Relaxed structures from a DFT study of an adlayer of atomic P on Al-terminated θ-CuAl2(001)

They can include metastable forms and reference structures, such as a clean host or a free molecule. Learned potentials proposed many of the starting structures, and made any amorphous part.

A slab (Al64Cu24P21), relaxed in rev-vdW-DF2 with the first 48 atoms held:
109
Lattice="12.0884 0 0 0 12.0884 0 0 0 25" pbc="T T F"
Al 3.979 0.957 6
Al 10.023 0.957 6
Al 0.957 2.065 6
Al 7.001 2.065 6
Al 5.088 3.979 6
Al 11.132 3.979 6
Al 2.065 5.088 6
Al 8.11 5.088 6
Al 3.979 7.001 6
Al 10.023 7.001 6
Al 0.957 8.11 6
Al 7.001 8.11 6
Al 5.088 10.023 6
Al 11.132 10.023 6
Al 2.065 11.132 6
Al 8.11 11.132 6
Cu 0 0 7.218
Cu 6.044 0 7.218
Cu 3.022 3.022 7.218
Cu 9.066 3.022 7.218
Cu 0 6.044 7.218
Cu 6.044 6.044 7.218
Cu 3.022 9.066 7.218
Cu 9.066 9.066 7.218
Al 2.065 0.957 8.435
Al 8.11 0.957 8.435
Al 5.088 2.065 8.435
Al 11.132 2.065 8.435
Al 0.957 3.979 8.435
Al 7.001 3.979 8.435
Al 3.979 5.088 8.435
Al 10.023 5.088 8.435
Al 2.065 7.001 8.435
Al 8.11 7.001 8.435
Al 5.088 8.11 8.435
Al 11.132 8.11 8.435
Al 0.957 10.023 8.435
Al 7.001 10.023 8.435
Al 3.979 11.132 8.435
Al 10.023 11.132 8.435
Cu 0 0 9.653
Cu 6.044 0 9.653
Cu 3.022 3.022 9.653
Cu 9.066 3.022 9.653
Cu 0 6.044 9.653
Cu 6.044 6.044 9.653
Cu 3.022 9.066 9.653
Cu 9.066 9.066 9.653
Al 10.024 6.955 10.646
Al 3.9 0.908 10.744
Al 11.192 10.005 10.735
Al 6.921 2.125 10.774
Al 2.104 5.099 10.814
Al 8.162 5.072 10.755
Al 3.996 6.987 10.84
Al 6.966 8.173 10.825
Al 5.067 10.026 10.797
Al 8.094 11.177 10.784
Al 10.035 0.987 10.898
Al 0.923 2.059 10.856
Al 11.138 3.95 10.869
Al 1.008 8.112 10.862
Al 4.95 4.077 10.988
Al 2.026 11.078 10.956
Cu 0.019 6.032 12.012
Cu 0.021 0.021 12.133
Cu 2.946 3.004 12.097
Cu 6.096 6.116 12.079
Cu 3.092 9.018 12.148
Cu 9.05 9.158 12.053
Cu 5.971 12.072 12.059
Cu 9.134 3.064 12.177
Al 8.508 6.848 12.764
Al 11.158 8.138 12.88
Al 6.965 3.96 12.992
Al 7.87 1.001 13.124
Al 4.89 1.939 13.109
Al 6.721 9.917 13.092
Al 10.063 11.196 13.064
Al 2.155 6.881 13.167
Al 3.993 11.147 13.151
Al 2.04 0.991 13.257
Al 0.983 3.828 13.284
Al 10.976 1.894 13.448
Al 4.792 7.814 13.578
Al 3.523 4.758 13.778
P 11.793 5.639 14.239
Al 1.895 9.435 14.207
Al 9.633 4.333 14.393
P 6.354 5.967 14.415
P 8.779 9.577 14.389
P 0.03 10.863 14.399
P 7.4 2.559 14.881
P 8.454 6.332 15.049
P 8.461 11.716 14.968
P 11.433 8.746 15.118
P 0.46 2.543 15.405
P 5.188 2.662 15.376
P 0.999 7.176 15.373
P 5.771 9.558 15.399
P 10.295 0.884 15.604
P 4.17 11.102 15.587
P 1.97 0.885 15.709
P 4.936 4.859 15.712
P 2.013 4.113 15.827
P 4.315 7.952 15.963
P 9.131 2.763 16.196
P 2.784 9.531 16.4
P 3.244 2.42 16.685

A slab (Al64Cu24P24), relaxed in rev-vdW-DF2 with the first 48 atoms held:
112
Lattice="12.0884 0 0 0 12.0884 0 0 0 25" pbc="T T F"
Al 3.979 0.957 6
Al 10.023 0.957 6
Al 0.957 2.065 6
Al 7.001 2.065 6
Al 5.088 3.979 6
Al 11.132 3.979 6
Al 2.065 5.088 6
Al 8.11 5.088 6
Al 3.979 7.001 6
Al 10.023 7.001 6
Al 0.957 8.11 6
Al 7.001 8.11 6
Al 5.088 10.023 6
Al 11.132 10.023 6
Al 2.065 11.132 6
Al 8.11 11.132 6
Cu 0 0 7.218
Cu 6.044 0 7.218
Cu 3.022 3.022 7.218
Cu 9.066 3.022 7.218
Cu 0 6.044 7.218
Cu 6.044 6.044 7.218
Cu 3.022 9.066 7.218
Cu 9.066 9.066 7.218
Al 2.065 0.957 8.435
Al 8.11 0.957 8.435
Al 5.088 2.065 8.435
Al 11.132 2.065 8.435
Al 0.957 3.979 8.435
Al 7.001 3.979 8.435
Al 3.979 5.088 8.435
Al 10.023 5.088 8.435
Al 2.065 7.001 8.435
Al 8.11 7.001 8.435
Al 5.088 8.11 8.435
Al 11.132 8.11 8.435
Al 0.957 10.023 8.435
Al 7.001 10.023 8.435
Al 3.979 11.132 8.435
Al 10.023 11.132 8.435
Cu 0 0 9.653
Cu 6.044 0 9.653
Cu 3.022 3.022 9.653
Cu 9.066 3.022 9.653
Cu 0 6.044 9.653
Cu 6.044 6.044 9.653
Cu 3.022 9.066 9.653
Cu 9.066 9.066 9.653
Al 0.865 2.079 10.728
Al 5.078 3.997 10.726
Al 3.938 6.985 10.728
Al 3.966 0.926 10.779
Al 10.084 1.008 10.82
Al 6.998 2.098 10.814
Al 2.026 5.132 10.81
Al 8.116 5.071 10.837
Al 10.043 7.008 10.849
Al 5.12 9.982 10.812
Al 11.149 9.969 10.806
Al 2.056 11.072 10.843
Al 8.179 11.143 10.792
Al 11.153 3.994 10.903
Al 7.082 8.046 10.939
Al 0.959 8.091 10.854
Cu 2.798 2.985 11.972
Cu 0.019 11.98 12.021
Cu 5.99 5.992 12.088
Cu 12.076 6.079 12.148
Cu 2.954 9.056 12.081
Cu 6.05 12.038 12.093
Cu 9.156 3.011 12.181
Cu 9.211 8.988 12.248
Al 8.331 0.794 12.911
Al 5.092 2.537 12.943
Al 3.818 5.277 13.036
Al 2.144 0.933 13.115
Al 9.825 5.303 13.059
Al 4.843 7.89 13.147
Al 7.129 9.944 13.081
Al 4.19 10.756 13.346
Al 11.33 8.021 13.497
Al 1.018 4.42 13.565
Al 1.98 7.147 13.587
Al 1.168 9.949 13.575
Al 10.51 10.691 13.556
Al 7.304 3.662 13.79
P 7.327 6.081 13.938
Al 10.752 2.218 13.961
P 3.107 3.298 14.242
P 0.14 0.367 14.273
P 5.715 0.706 14.297
Al 8.768 7.832 14.653
P 3.628 0.416 15.001
P 5.189 9.152 15.129
P 8.655 0.283 15.235
P 6.898 10.643 15.348
P 10.302 4.953 15.416
P 12.08 3.648 15.748
P 8.61 3.595 15.79
P 5.567 3.633 15.901
P 1.623 5.156 15.884
P 6.007 5.766 15.89
P 2.446 7.903 15.885
P 10.033 10.705 15.901
P 11.213 7.958 15.989
P 1.682 9.969 15.956
P 3.765 10.603 16.174
P 9.802 1.832 16.259
P 8.343 9.365 16.437
P 9.629 6.585 16.666
P 0.788 6.917 16.953
P 7.161 4.437 17.277
